Relaxed structures from a DFT study of Ga on In's site next to interstitial O in In2O3 (Ia-3)

They can include metastable forms, forms that only their symmetry keeps from distorting, and reference structures, such as a clean host or a free molecule. Many lattices were held, and may come from another functional. Learned potentials proposed many of the starting structures, and made any amorphous part.

A supercell with the defect (1 Ga, 31 In and 49 O atoms), relaxed in HSE06:
81
Lattice="0 10.157 0 0 0 -10.157 -10.157 0 0" pbc="T T T"
In -10.149 0.097 -10.072
In -7.606 2.905 -10.144
In -5.058 5.085 -10.132
Ga -7.472 7.829 -10.014
O -6.505 1.326 -9.172
O -3.641 3.737 -9.172
O -1.403 8.839 -9.182
O -8.588 6.445 -9.129
O -6.103 8.623 -8.857
O -8.736 9.136 -8.873
O -0.998 1.462 -8.797
O -9.181 3.68 -8.827
O -1.29 6.072 -8.756
O -4.06 6.507 -8.799
O -3.749 0.955 -8.742
O -6.395 4.088 -8.709
In -10.104 7.633 -7.989
In -5.067 2.526 -7.947
In -7.942 5.071 -7.604
In -2.857 5.085 -7.622
In -7.283 10.128 -7.644
In -2.207 10.15 -7.614
In -10.15 2.548 -7.28
In -5.085 7.589 -7.272
O -8.824 0.944 -6.536
O -1.339 4.097 -6.518
O -6.411 6.034 -6.467
O -3.753 9.172 -6.512
O -6.056 1.402 -6.42
O -4.098 3.649 -6.411
O -9.189 6.5 -6.423
O -0.96 8.729 -6.442
O -1.422 1.335 -6.054
O -8.727 3.712 -6.065
O -6.509 8.804 -6.072
O -3.665 6.406 -6.046
In -7.611 2.188 -5.085
In -2.544 2.868 -5.078
In -0.005 5.05 -5.107
In -5.079 5.068 -5.055
In -7.622 7.262 -5.076
In -2.561 7.959 -5.096
In -5.083 10.146 -5.077
In 0 10.147 -5.083
O -1.464 6.377 -4.158
O -3.66 1.333 -4.104
O -6.511 3.736 -4.092
O -8.735 8.796 -4.1
O -6.412 0.969 -3.654
O -9.178 1.422 -3.747
O -0.982 3.641 -3.746
O -8.822 5.992 -3.716
O -6.067 6.505 -3.689
O -4.135 8.729 -3.724
O -1.374 9.169 -3.702
O -3.744 4.096 -3.646
In -0.044 7.533 -3.001
In -5.089 2.547 -2.876
In -7.94 0.023 -2.542
In -7.278 5.127 -2.504
In -2.216 5.065 -2.53
In -2.879 10.154 -2.539
In -10.156 2.556 -2.196
In -5.116 7.643 -2.149
O -9.501 8.992 -1.513
O -1.348 0.991 -1.419
O -8.807 4.142 -1.422
O -3.752 6.059 -1.418
O -1.018 6.505 -1.388
O -4.124 1.429 -1.342
O -6.052 3.688 -1.331
O -8.774 7.762 -1.258
O -6.5 9.179 -1.342
O -8.73 1.385 -0.967
O -1.404 3.755 -0.966
O -3.671 8.831 -0.961
O -6.469 6.467 -0.841
In -2.552 2.211 -0.018
In -10.103 5.153 -0.029
In -2.523 7.292 -0.013
In -5.114 10.154 -0.008

A supercell with the defect (1 Ga, 31 In and 49 O atoms), relaxed in PBEsol:
81
Lattice="0 10.157 0 0 0 -10.157 -10.157 0 0" pbc="T T T"
In -10.145 0.1 -10.065
In -7.607 2.907 -10.144
In -5.059 5.084 -10.134
Ga -7.471 7.844 -10.018
O -6.505 1.33 -9.174
O -3.642 3.736 -9.175
O -1.4 8.839 -9.185
O -8.583 6.449 -9.131
O -6.096 8.627 -8.855
O -8.727 9.135 -8.879
O -1 1.465 -8.793
O -9.187 3.682 -8.827
O -1.291 6.072 -8.756
O -4.063 6.507 -8.801
O -3.746 0.953 -8.744
O -6.396 4.091 -8.71
In -10.102 7.634 -7.991
In -5.065 2.526 -7.95
In -7.945 5.07 -7.604
In -2.858 5.086 -7.624
In -7.278 10.129 -7.642
In -2.203 10.151 -7.612
In -10.148 2.549 -7.277
In -5.086 7.589 -7.271
O -8.821 0.941 -6.534
O -1.342 4.098 -6.517
O -6.413 6.031 -6.47
O -3.752 9.176 -6.512
O -6.052 1.402 -6.421
O -4.101 3.653 -6.414
O -9.194 6.499 -6.423
O -0.956 8.729 -6.441
O -8.727 3.712 -6.06
O -6.507 8.804 -6.069
O -1.418 1.337 -6.049
O -3.667 6.408 -6.045
In -7.611 2.185 -5.083
In -2.544 2.871 -5.079
In -0.007 5.049 -5.107
In -5.08 5.068 -5.056
In -7.621 7.259 -5.078
In -2.562 7.962 -5.096
In -10.156 10.147 -5.081
In -5.082 10.145 -5.077
O -1.47 6.373 -4.166
O -3.661 1.334 -4.107
O -6.513 3.737 -4.092
O -8.734 8.795 -4.102
O -6.412 0.963 -3.653
O -9.182 1.422 -3.744
O -0.979 3.643 -3.743
O -8.82 5.988 -3.715
O -6.061 6.506 -3.695
O -4.137 8.729 -3.721
O -1.375 9.171 -3.7
O -3.743 4.097 -3.648
In -0.046 7.531 -3.009
In -5.09 2.546 -2.878
In -7.944 0.019 -2.54
In -7.273 5.13 -2.502
In -2.215 5.062 -2.529
In -2.881 10.154 -2.537
In -10.154 2.557 -2.193
In -5.118 7.642 -2.148
O -9.517 8.99 -1.517
O -1.344 0.986 -1.418
O -8.804 4.141 -1.422
O -3.754 6.057 -1.42
O -1.019 6.506 -1.392
O -4.126 1.425 -1.343
O -6.047 3.685 -1.332
O -8.779 7.737 -1.254
O -6.51 9.172 -1.329
O -8.728 1.382 -0.964
O -1.399 3.756 -0.959
O -3.672 8.829 -0.957
O -6.475 6.466 -0.845
In -2.551 2.21 -0.02
In -10.095 5.165 -0.033
In -2.523 7.29 -0.012
In -5.112 10.154 -0.005

A supercell with the defect (1 Ga, 31 In and 49 O atoms), relaxed in RPBE:
81
Lattice="0 10.157 0 0 0 -10.157 -10.157 0 0" pbc="T T T"
In -10.14 0.108 -10.059
In -7.603 2.911 -10.143
In -5.053 5.083 -10.133
Ga -7.467 7.849 -10.017
O -6.516 1.329 -9.175
O -3.629 3.743 -9.177
O -1.406 8.848 -9.189
O -8.572 6.446 -9.133
O -6.082 8.625 -8.855
O -8.723 9.137 -8.877
O -1.001 1.479 -8.796
O -9.192 3.674 -8.835
O -4.063 6.521 -8.807
O -3.752 0.951 -8.732
O -6.388 4.098 -8.698
O -1.283 6.069 -8.745
In -10.099 7.638 -7.993
In -5.064 2.528 -7.949
In -7.947 5.066 -7.601
In -2.856 5.09 -7.624
In -7.274 10.129 -7.64
In -2.203 10.151 -7.612
In -10.146 2.549 -7.276
In -5.085 7.587 -7.268
O -8.83 0.932 -6.549
O -1.338 4.099 -6.528
O -6.408 6.024 -6.48
O -3.76 9.181 -6.523
O -6.048 1.413 -6.411
O -4.106 3.644 -6.407
O -9.2 6.508 -6.417
O -0.953 8.716 -6.437
O -8.716 3.714 -6.055
O -6.519 8.808 -6.062
O -1.43 1.33 -6.045
O -3.658 6.401 -6.042
In -7.612 2.18 -5.079
In -2.546 2.87 -5.079
In -0.009 5.045 -5.108
In -5.08 5.067 -5.054
In -7.621 7.256 -5.078
In -2.565 7.964 -5.098
In -5.083 10.143 -5.074
In 0 10.147 -5.082
O -1.487 6.362 -4.174
O -3.652 1.326 -4.11
O -6.527 3.741 -4.093
O -8.724 8.802 -4.109
O -9.187 1.429 -3.749
O -0.977 3.629 -3.748
O -8.826 5.977 -3.709
O -6.055 6.519 -3.701
O -4.141 8.716 -3.725
O -1.373 9.175 -3.695
O -6.408 0.953 -3.637
O -3.75 4.098 -3.636
In -0.053 7.529 -3.022
In -5.093 2.543 -2.878
In -7.95 0.01 -2.536
In -7.269 5.133 -2.501
In -2.215 5.06 -2.527
In -2.879 10.154 -2.535
In -10.152 2.557 -2.191
In -5.117 7.645 -2.145
O -9.545 8.98 -1.517
O -1.336 0.982 -1.427
O -8.807 4.142 -1.434
O -3.76 6.055 -1.433
O -1.019 6.516 -1.392
O -4.13 1.435 -1.336
O -6.04 3.675 -1.325
O -8.767 7.723 -1.279
O -6.507 9.176 -1.33
O -8.712 1.374 -0.96
O -1.405 3.764 -0.95
O -3.66 8.838 -0.951
O -6.479 6.458 -0.842
In -5.111 0.001 -0.001
In -2.55 2.211 -0.022
In -10.09 5.172 -0.037
In -2.519 7.293 -0.013

A supercell with the defect (1 Ga, 31 In and 49 O atoms), relaxed in r2SCAN:
81
Lattice="0 10.157 0 0 0 -10.157 -10.157 0 0" pbc="T T T"
In -10.147 0.099 -10.068
In -7.607 2.905 -10.145
In -5.059 5.086 -10.133
Ga -7.471 7.843 -10.015
O -6.507 1.329 -9.176
O -3.642 3.737 -9.178
O -1.4 8.839 -9.187
O -8.579 6.45 -9.133
O -6.091 8.624 -8.855
O -8.724 9.133 -8.886
O -0.996 1.463 -8.793
O -9.189 3.679 -8.829
O -1.288 6.069 -8.752
O -4.06 6.508 -8.8
O -3.747 0.952 -8.739
O -6.397 4.093 -8.711
In -10.101 7.634 -7.991
In -5.067 2.528 -7.949
In -7.944 5.069 -7.605
In -2.856 5.086 -7.623
In -7.278 10.128 -7.643
In -2.204 10.15 -7.612
In -10.15 2.549 -7.277
In -5.083 7.588 -7.272
O -8.823 0.936 -6.537
O -1.341 4.101 -6.516
O -6.412 6.028 -6.474
O -3.751 9.177 -6.512
O -6.051 1.405 -6.419
O -4.105 3.651 -6.413
O -9.195 6.501 -6.423
O -0.953 8.727 -6.441
O -8.726 3.711 -6.059
O -6.509 8.803 -6.068
O -1.421 1.337 -6.046
O -3.664 6.407 -6.041
In -7.612 2.185 -5.083
In -2.545 2.871 -5.078
In -0.005 5.049 -5.105
In -5.08 5.068 -5.056
In -7.62 7.259 -5.078
In -2.561 7.961 -5.094
In -5.083 10.145 -5.077
In 0 10.148 -5.08
O -1.468 6.375 -4.163
O -3.661 1.333 -4.11
O -6.514 3.737 -4.096
O -8.733 8.796 -4.105
O -6.414 0.959 -3.65
O -9.185 1.422 -3.744
O -0.977 3.641 -3.743
O -8.82 5.987 -3.715
O -6.059 6.508 -3.693
O -4.14 8.728 -3.721
O -1.376 9.174 -3.698
O -3.744 4.099 -3.646
In -0.046 7.532 -3.006
In -5.091 2.545 -2.878
In -7.946 0.014 -2.537
In -7.275 5.131 -2.503
In -2.217 5.063 -2.528
In -2.882 10.154 -2.537
In -10.155 2.556 -2.194
In -5.118 7.644 -2.147
O -9.531 8.99 -1.518
O -1.346 0.985 -1.419
O -8.804 4.143 -1.424
O -3.756 6.054 -1.422
O -1.018 6.507 -1.39
O -4.128 1.428 -1.342
O -6.046 3.683 -1.332
O -8.76 7.742 -1.277
O -6.507 9.181 -1.329
O -8.728 1.381 -0.962
O -1.403 3.756 -0.956
O -3.67 8.83 -0.954
O -6.475 6.469 -0.842
In -2.551 2.21 -0.018
In -10.096 5.162 -0.033
In -2.521 7.291 -0.013
In -5.111 10.155 -0.003
